Relaxed structures: Fm-3m VN(100) on P42/m PdS(001)

10 cells of VN(100) on 2 of PdS(001), with [021] along [110]; the film is strained by −0.5% and −0.5% in the plane and +0.5% along its normal. The learned potential PET-MAD placed the film on the substrate, for up to three pairs of terminations. DFT then relaxed up to 6 Å on each side of the interface, with the rest of the substrate held and the rest of the film rigid, and the same atoms of each slab alone.

The interface (60 N, 56 Pd, 56 S and 60 V atoms), relaxed in r2SCAN+rVV10:
232
Lattice="6.4478 6.4478 0 -6.4478 6.4478 0 0 0 48" pbc="T T F"
Pd -2.421 5.807 7.092
Pd -3.042 3.174 7.507
Pd 3.247 3.256 7.452
S -0.838 4.191 7.515
S 2.305 5.372 7.682
S -4.455 5.189 7.81
Pd 0.211 6.353 7.843
S 4.331 7.507 7.782
Pd -0.005 0.051 7.91
S -1.878 7.766 7.962
S 1.319 1.99 8.069
S 1.331 8.425 8.074
S -1.2 10.928 8.067
Pd 0.001 3.245 9.508
Pd 0.03 9.654 9.59
Pd -3.1 4.891 9.687
Pd 3.51 4.945 9.652
Pd 3.013 7.947 9.684
Pd -3.446 8.016 9.708
S 1.186 2.03 11.133
S -1.254 4.435 11.081
S 1.229 8.422 11.158
S -1.199 10.885 11.151
Pd -0.014 6.425 11.291
Pd -6.44 6.451 11.315
S 1.987 5.209 11.429
S -4.461 5.212 11.475
S -1.981 7.683 11.467
S 4.48 7.674 11.464
Pd -1.661 3.022 12.955
Pd 1.661 3.426 12.955
Pd -3.224 6.448 12.955
Pd 3.224 6.448 12.955
Pd -1.661 9.47 12.955
Pd 1.661 9.874 12.955
S -4.464 5.201 14.47
S 1.984 5.201 14.47
S -1.984 7.695 14.47
S 4.464 7.695 14.47
Pd 0 0 14.608
Pd 0 6.448 14.608
S 1.247 1.984 14.747
S -1.247 4.464 14.747
S 1.247 8.431 14.747
S -1.247 10.912 14.747
Pd 0 3.224 16.262
Pd -3.022 4.787 16.262
Pd 3.426 4.787 16.262
Pd -3.426 8.108 16.262
Pd 3.022 8.108 16.262
Pd 0 9.672 16.262
S 1.247 1.984 17.777
S -1.247 4.464 17.777
S 1.247 8.431 17.777
S -1.247 10.912 17.777
Pd 0 0 17.916
Pd 0 6.448 17.916
S -4.464 5.201 18.055
S 1.984 5.201 18.055
S -1.984 7.695 18.055
S 4.464 7.695 18.055
Pd -1.661 3.022 19.57
Pd 1.661 3.426 19.57
Pd -3.224 6.448 19.57
Pd 3.224 6.448 19.57
Pd -1.661 9.47 19.57
Pd 1.661 9.874 19.57
S -4.464 5.201 21.085
S 1.984 5.201 21.085
S -1.984 7.695 21.085
S 4.464 7.695 21.085
Pd 0 0 21.224
Pd 0 6.448 21.224
S 1.247 1.984 21.363
S -1.247 4.464 21.363
S 1.247 8.431 21.363
S -1.247 10.912 21.363
Pd 0 3.224 22.878
Pd -3.022 4.787 22.878
Pd 3.426 4.787 22.878
Pd -3.426 8.108 22.878
Pd 3.022 8.108 22.878
Pd 0 9.672 22.878
S 1.228 1.938 24.311
S -1.236 4.485 24.362
S 1.251 8.477 24.444
S -1.246 10.877 24.41
Pd 0.003 12.861 24.533
Pd 0.011 6.464 24.566
S -4.429 5.237 24.72
S 2.007 5.222 24.719
S 4.457 7.644 24.654
S -2.001 7.667 24.715
Pd 1.606 3.332 26.047
Pd -1.594 3.012 26.105
Pd -1.559 9.41 26.225
Pd -3.242 6.487 26.303
Pd 3.235 6.491 26.256
Pd 1.517 10.003 26.269
S 4.453 7.749 27.736
S 1.292 1.919 27.805
S -1.528 4.645 27.752
Pd 6.375 6.487 27.818
S -4.496 5.327 27.921
Pd 0.046 6.594 27.898
S -2.035 7.742 27.869
S 2.189 5.644 28.147
S 1.058 8.677 28.146
S -1.134 10.837 28.058
Pd 3.152 3.533 28.346
Pd 0.48 3.966 28.466
Pd 3.195 9.614 28.455
N -2.047 5.952 30.443
N 4.467 5.957 30.471
N -0.757 8.575 30.476
V -1.25 10.552 30.53
N 0.606 11.077 30.497
N -0.725 2.093 30.588
V -1.468 4.148 30.616
V -4.061 5.369 30.602
N -4.599 7.252 30.55
N 1.874 7.268 30.649
V -2.545 7.813 30.602
V 1.132 9.065 30.619
V 1.126 2.594 30.749
N 3.128 3.338 30.652
N -3.296 3.357 30.661
N 0.581 4.685 30.694
V 2.563 5.478 30.661
V 6.347 6.544 30.682
V -0.121 6.661 30.702
V 3.923 7.872 30.712
V 3.257 3.523 32.541
V 4.33 5.88 32.496
V -1.946 5.964 32.46
V -0.687 8.498 32.481
V 0.598 11.142 32.515
V -0.623 2.088 32.618
N -1.416 3.982 32.631
V 0.469 4.536 32.619
N -3.914 5.356 32.646
V -4.607 7.238 32.593
N -2.639 7.89 32.606
N -1.304 10.462 32.615
N -0.13 0.131 32.66
N 1.299 2.72 32.707
V -3.346 3.457 32.711
N 2.415 5.299 32.697
N -0.064 6.559 32.695
V 1.851 7.235 32.654
N 3.811 7.874 32.664
N 1.204 9.184 32.678
N -1.979 5.992 34.636
N -0.788 8.543 34.647
N -0.675 2.187 34.693
N 3.231 3.292 34.664
V -1.512 4.143 34.728
N 0.47 4.729 34.708
V -3.886 5.279 34.75
N 4.391 5.83 34.651
V 0.023 6.791 34.747
N -4.66 7.237 34.705
N 1.959 7.199 34.717
V -2.749 7.748 34.743
N 3.111 9.738 34.729
N 0.601 11.12 34.685
V 1.285 2.895 34.764
V 2.432 5.101 34.761
V 6.215 6.663 34.751
V 3.986 7.749 34.756
V 1.146 9.07 34.758
V -1.268 10.424 34.771
N -0.08 0.152 36.731
V -0.725 2.087 36.731
N 1.21 2.732 36.731
V -3.304 3.376 36.731
V 3.144 3.376 36.731
N -1.369 4.021 36.731
V 0.565 4.666 36.731
N -3.949 5.311 36.731
N 2.499 5.311 36.731
V -2.014 5.955 36.731
V 4.434 5.955 36.731
N -0.08 6.6 36.731
V -4.593 7.245 36.731
V 1.855 7.245 36.731
N -2.659 7.89 36.731
N 3.789 7.89 36.731
V -0.725 8.535 36.731
N 1.21 9.179 36.731
N -1.369 10.469 36.731
V 0.565 11.114 36.731
N -0.718 2.086 38.769
N -3.297 3.376 38.769
N 3.151 3.376 38.769
N 0.572 4.665 38.769
N -2.007 5.955 38.769
N 4.441 5.955 38.769
N -4.586 7.244 38.769
N 1.862 7.244 38.769
N -0.718 8.534 38.769
N 0.572 11.113 38.769
V -0.074 0.152 38.886
V 1.216 2.732 38.886
V -1.363 4.021 38.886
V -3.943 5.311 38.886
V 2.505 5.311 38.886
V -0.074 6.6 38.886
V -2.653 7.89 38.886
V 3.795 7.89 38.886
V 1.216 9.179 38.886
V -1.363 10.469 38.886
V -0.73 2.085 40.69
V -3.309 3.374 40.69
V 3.139 3.374 40.69
V 0.56 4.664 40.69
V -2.019 5.953 40.69
V 4.429 5.953 40.69
V -4.598 7.243 40.69
V 1.85 7.243 40.69
V -0.729 8.533 40.69
V 0.56 11.112 40.69
N -0.079 0.151 40.944
N 1.21 2.73 40.944
N -1.369 4.02 40.944
N -3.948 5.309 40.944
N 2.5 5.309 40.944
N -0.079 6.599 40.944
N -2.658 7.888 40.944
N 3.789 7.888 40.944
N 1.21 9.178 40.944
N -1.369 10.468 40.944

The strained slab of Fm-3m VN(100) alone (60 N and 60 V atoms), relaxed in r2SCAN+rVV10:
120
Lattice="6.4478 6.4478 0 -6.4478 6.4478 0 0 0 24" pbc="T T F"
N 0.605 4.483 6.737
N -1.977 5.801 6.746
N 1.884 7.085 6.745
N 3.192 9.651 6.742
N -0.687 1.92 6.772
N 3.186 3.221 6.761
N 4.472 5.792 6.763
N -4.553 7.07 6.763
N -0.683 8.362 6.773
N 0.606 10.945 6.757
V 1.263 2.575 7.024
V -1.335 3.876 7.023
V -3.893 5.126 7.022
V 2.52 5.162 7.023
V -0.034 6.403 7.021
V 6.411 6.42 7.028
V -2.635 7.725 7.027
V 3.827 7.735 7.02
V 1.246 9.009 7.02
V -1.329 10.316 7.027
N 0.008 0.009 8.946
V -0.761 1.892 8.866
N 1.191 2.558 8.943
V -3.201 3.227 8.862
V 3.114 3.162 8.866
N -1.287 3.87 8.944
V 0.659 4.527 8.859
N -3.954 5.136 8.937
N 2.582 5.153 8.939
V -2.03 5.763 8.864
V 4.541 5.802 8.875
N -0.083 6.426 8.941
V -4.486 7.122 8.869
V 1.833 7.059 8.862
N -2.564 7.733 8.946
N 3.78 7.701 8.941
V -0.613 8.402 8.867
N 1.297 9.038 8.94
N -1.383 10.284 8.947
V 0.533 10.932 8.873
N -0.753 1.96 10.967
N 3.115 3.251 10.963
N 0.665 4.47 10.96
N -2.04 5.832 10.962
N 4.535 5.761 10.966
N -4.489 7.051 10.964
N 1.827 7.119 10.961
N -0.62 8.339 10.967
N 3.247 9.631 10.96
N 0.539 10.986 10.965
V 0.015 0.109 11.07
V 1.194 2.46 11.069
V -1.279 3.981 11.072
V -3.96 5.047 11.065
V 2.591 5.266 11.068
V -0.092 6.327 11.069
V 3.772 7.622 11.071
V -2.564 7.853 11.072
V 1.306 9.135 11.073
V -1.386 10.197 11.068
V -0.688 1.927 13.03
N 1.246 2.571 13.03
V 3.18 3.216 13.03
N -1.333 3.861 13.03
V 0.601 4.506 13.03
N -3.912 5.151 13.03
N 2.536 5.151 13.03
V -1.978 5.795 13.03
V 4.47 5.795 13.03
N -0.043 6.44 13.03
N 6.404 6.44 13.03
V -4.557 7.085 13.03
V 1.891 7.085 13.03
N -2.623 7.73 13.03
N 3.825 7.73 13.03
V -0.688 8.375 13.03
N 1.246 9.019 13.03
V 3.181 9.664 13.03
N -1.333 10.309 13.03
V 0.601 10.954 13.03
N -0.681 1.926 15.068
N 3.188 3.216 15.068
N 0.608 4.505 15.068
N -1.971 5.795 15.068
N 4.477 5.795 15.068
N -4.55 7.084 15.068
N 1.898 7.084 15.068
N -0.681 8.374 15.068
N 3.188 9.663 15.068
N 0.608 10.953 15.068
V 1.252 2.571 15.185
V -1.327 3.861 15.185
V -3.906 5.151 15.185
V 2.542 5.151 15.185
V -0.038 6.44 15.185
V 6.41 6.44 15.185
V -2.617 7.73 15.185
V 3.831 7.73 15.185
V 1.252 9.019 15.185
V -1.327 10.309 15.185
V -0.693 1.925 16.989
V 3.176 3.214 16.989
V 0.597 4.504 16.989
V -1.983 5.793 16.989
V 4.465 5.793 16.989
V -4.562 7.083 16.989
V 1.886 7.083 16.989
V -0.693 8.373 16.989
V 3.176 9.662 16.989
V 0.596 10.952 16.989
N 1.247 2.57 17.243
N -1.333 3.86 17.243
N -3.912 5.149 17.243
N 2.536 5.149 17.243
N -0.043 6.439 17.243
N 6.405 6.439 17.243
N -2.622 7.729 17.243
N 3.826 7.729 17.243
N 1.247 9.018 17.243
N -1.333 10.308 17.243
